Relaxed structures: Pm-3m ScPt(110) on Pm-3m PdCu3(110)

4 cells of ScPt(110) on 3 of PdCu3(110), with [001] along [1-11]; the film is strained by −3.3% and −3.3% in the plane and +3.5% along its normal. The learned potential PET-MAD placed the film on the substrate, for up to three pairs of terminations. DFT then relaxed up to 6 Å on each side of the interface, with the rest of the substrate held and the rest of the film rigid, and the same atoms of each slab alone.

The interface (45 Cu, 15 Pd, 20 Pt and 20 Sc atoms), relaxed in r2SCAN+rVV10:
100
Lattice="3.6652 5.1834 0 -7.3305 5.1834 0 0 0 38.4" pbc="T T F"
Cu -1.835 1.351 7.689
Cu -1.835 3.83 7.689
Cu 1.831 3.83 7.689
Cu -5.5 6.534 7.689
Cu -1.835 6.534 7.689
Cu -1.835 9.014 7.689
Cu -0.001 2.591 8.809
Pd -3.666 5.183 8.792
Pd -0.001 5.183 8.792
Pd 3.664 5.183 8.792
Cu -3.666 7.775 8.809
Cu -0.001 7.775 8.809
Cu -5.498 3.892 10.149
Cu -1.833 3.892 10.149
Cu 1.832 3.892 10.149
Cu -5.498 6.476 10.148
Cu -1.832 6.476 10.148
Cu 1.833 6.476 10.148
Cu 0 0 11.408
Pd -3.665 2.591 11.419
Pd 0.001 2.591 11.419
Cu -3.665 5.183 11.408
Cu 0 5.183 11.408
Pd -3.665 7.775 11.419
Cu -1.833 1.296 12.689
Cu -5.498 3.888 12.689
Cu -1.833 3.888 12.689
Cu 1.833 3.888 12.689
Cu -5.498 6.479 12.689
Cu -1.833 6.479 12.689
Pd 0 0 13.985
Cu -3.665 2.592 13.985
Cu 0 2.592 13.985
Pd -3.665 5.183 13.985
Pd 0 5.183 13.985
Cu -3.665 7.775 13.985
Cu -1.825 1.299 15.286
Cu -5.496 3.886 15.261
Cu -1.827 3.883 15.275
Cu 1.825 3.886 15.286
Cu -5.503 6.484 15.275
Cu -1.835 6.482 15.261
Pd 0 2.593 16.601
Cu -3.665 5.184 16.561
Cu 0.022 5.183 16.565
Cu 3.644 5.186 16.565
Pd -3.655 7.78 16.563
Pd -0.01 7.772 16.563
Cu -5.518 3.943 17.822
Cu -1.813 6.426 17.822
Cu -1.867 1.325 17.92
Cu -1.851 3.869 17.854
Cu 1.867 3.861 17.92
Cu -5.48 6.501 17.854
Pd 0.02 0.053 19.14
Pd -0.02 5.133 19.14
Cu -3.547 7.722 19.086
Cu -0.118 7.831 19.085
Cu -0.001 2.593 19.185
Pd -3.666 5.185 19.153
Sc -1.873 3.914 20.877
Sc -5.463 6.456 20.877
Sc 0.038 6.454 21.302
Sc -3.712 9.1 21.302
Pt -0.963 1.389 21.406
Pt -4.648 3.829 21.368
Pt 0.956 3.797 21.408
Pt -2.69 6.541 21.37
Pt -6.377 5.201 23.527
Sc -3.669 5.185 23.517
Pt -0.961 5.169 23.529
Pt -2.717 2.613 23.591
Sc -0.003 2.593 23.59
Pt -4.62 7.758 23.593
Sc 1.829 5.185 23.662
Sc -1.836 7.777 23.667
Pt -0.917 1.296 25.985
Pt -4.582 3.887 25.985
Sc -1.833 3.887 25.985
Pt 0.916 3.887 25.985
Sc -5.499 6.479 25.985
Pt -2.75 6.479 25.985
Sc -0.001 6.479 25.985
Sc -3.666 9.071 25.985
Sc 0.002 2.588 28.332
Sc -3.663 5.179 28.332
Sc 1.835 5.179 28.332
Sc -1.83 7.771 28.332
Pt -2.745 2.588 28.414
Pt -6.41 5.18 28.414
Pt -0.913 5.18 28.414
Pt -4.578 7.771 28.414
Pt -0.916 1.292 30.498
Pt -4.581 3.884 30.498
Pt 0.917 3.884 30.498
Pt -2.749 6.476 30.498
Sc -1.833 3.887 30.813
Sc -5.498 6.478 30.813
Sc 0 6.478 30.813
Sc -3.665 9.07 30.813

The strained slab of Pm-3m ScPt(110) alone (20 Pt and 20 Sc atoms), relaxed in r2SCAN+rVV10:
40
Lattice="3.6652 5.1834 0 -7.3305 5.1834 0 0 0 23.04" pbc="T T F"
Sc -1.833 3.888 6.675
Sc -5.498 6.481 6.675
Sc 0 6.481 6.676
Sc -3.666 9.072 6.676
Pt -0.917 1.297 6.971
Pt -4.582 3.889 6.971
Pt 0.915 3.889 6.971
Pt -2.75 6.481 6.971
Pt -2.751 2.594 9.091
Pt -6.416 5.185 9.087
Pt -0.918 5.186 9.086
Pt -4.583 7.777 9.09
Sc -0.002 2.594 9.16
Sc -3.667 5.186 9.16
Sc 1.831 5.186 9.16
Sc -1.834 7.777 9.16
Pt -0.92 1.3 11.524
Pt -4.586 3.892 11.524
Sc -1.837 3.892 11.524
Pt 0.912 3.892 11.524
Sc -5.502 6.484 11.524
Pt -2.753 6.484 11.524
Sc -0.004 6.483 11.524
Sc -3.669 9.075 11.524
Sc -0.001 2.592 13.872
Sc -3.666 5.184 13.872
Sc 1.832 5.184 13.872
Sc -1.833 7.776 13.872
Pt -2.749 2.593 13.953
Pt -6.414 5.184 13.953
Pt -0.916 5.184 13.953
Pt -4.581 7.776 13.953
Pt -0.919 1.297 16.038
Pt -4.585 3.889 16.038
Pt 0.913 3.888 16.038
Pt -2.752 6.48 16.038
Sc -1.836 3.891 16.352
Sc -5.501 6.483 16.352
Sc -0.003 6.483 16.352
Sc -3.669 9.075 16.352

The interface (45 Cu, 15 Pd, 20 Pt and 20 Sc atoms), relaxed in r2SCAN+rVV10:
100
Lattice="3.6652 5.1834 0 -7.3305 5.1834 0 0 0 36" pbc="T T F"
Pd -0.001 2.589 6.522
Pd -3.666 7.773 6.522
Pd 0 7.773 6.522
Cu -3.665 5.181 6.595
Cu 0 5.181 6.595
Cu -3.665 10.364 6.595
Cu -1.833 1.3 7.768
Cu -1.832 3.883 7.766
Cu 1.833 3.883 7.766
Cu -5.499 6.484 7.768
Cu -1.833 6.483 7.768
Cu -1.832 9.067 7.766
Pd 0 0 9.089
Cu -0.002 2.591 9.069
Pd -3.665 5.183 9.089
Pd 0 5.183 9.089
Cu -3.667 7.775 9.069
Cu -0.002 7.775 9.069
Cu -1.833 1.299 10.363
Cu -1.833 3.886 10.365
Cu 1.832 3.886 10.365
Cu -5.498 6.482 10.363
Cu -1.833 6.482 10.363
Cu -1.833 9.07 10.365
Cu 0 0 11.634
Pd -3.665 2.592 11.634
Pd 0 2.592 11.634
Cu -3.665 5.183 11.634
Cu 0 5.183 11.634
Pd -3.665 7.775 11.634
Cu -1.833 1.296 12.93
Cu -5.498 3.888 12.93
Cu -1.833 3.888 12.93
Cu 1.833 3.888 12.93
Cu -5.498 6.479 12.93
Cu -1.833 6.479 12.93
Cu -3.665 2.593 14.238
Cu -0.001 2.589 14.239
Pd -3.667 5.192 14.217
Pd -0.001 5.183 14.198
Cu -3.666 7.775 14.204
Pd -3.664 10.357 14.218
Cu -1.817 1.287 15.465
Cu -1.85 3.892 15.463
Cu 1.814 3.88 15.514
Cu -5.53 6.509 15.483
Cu -1.819 6.487 15.513
Cu -1.8 9.042 15.484
Cu -7.265 5.147 16.812
Cu -3.732 5.219 16.809
Cu -0.004 5.182 16.763
Pd -3.667 7.778 16.794
Pd -3.569 2.567 16.885
Pd -0.102 2.61 16.888
Cu -1.869 4.137 17.911
Cu 1.862 6.222 17.916
Cu -5.54 6.495 17.948
Cu -5.452 3.87 17.952
Cu 1.806 3.853 18.03
Cu -1.821 6.511 18.03
Sc -3.689 7.771 19.709
Sc -0.027 5.181 19.76
Sc -1.865 2.588 19.975
Pt 0.846 2.567 20.123
Sc -5.541 5.182 20.149
Pt -2.838 5.191 20.114
Pt 2.763 5.164 20.145
Pt -0.902 7.797 20.137
Pt -0.924 3.892 22.235
Sc 1.782 3.89 22.334
Pt -4.56 6.511 22.315
Sc -1.856 6.472 22.324
Pt 0.856 6.478 22.269
Pt -2.837 9.04 22.345
Sc -0.045 1.305 22.438
Sc -3.691 3.888 22.435
Sc -1.882 2.599 24.754
Pt 0.867 2.599 24.754
Sc -5.548 5.191 24.754
Pt -2.799 5.191 24.754
Sc -0.05 5.191 24.754
Pt 2.699 5.191 24.754
Sc -3.715 7.783 24.754
Pt -0.966 7.783 24.754
Sc -0.046 1.3 27.102
Sc -3.712 3.892 27.102
Sc 1.786 3.891 27.102
Sc -1.879 6.483 27.102
Pt -0.961 3.892 27.183
Pt -4.627 6.484 27.183
Pt 0.871 6.483 27.183
Pt -2.794 9.075 27.183
Pt 0.868 2.596 29.267
Pt -2.798 5.188 29.267
Pt 2.7 5.188 29.267
Pt -0.965 7.779 29.267
Sc -1.882 2.599 29.582
Sc -5.547 5.19 29.582
Sc -0.049 5.19 29.582
Sc -3.714 7.782 29.582
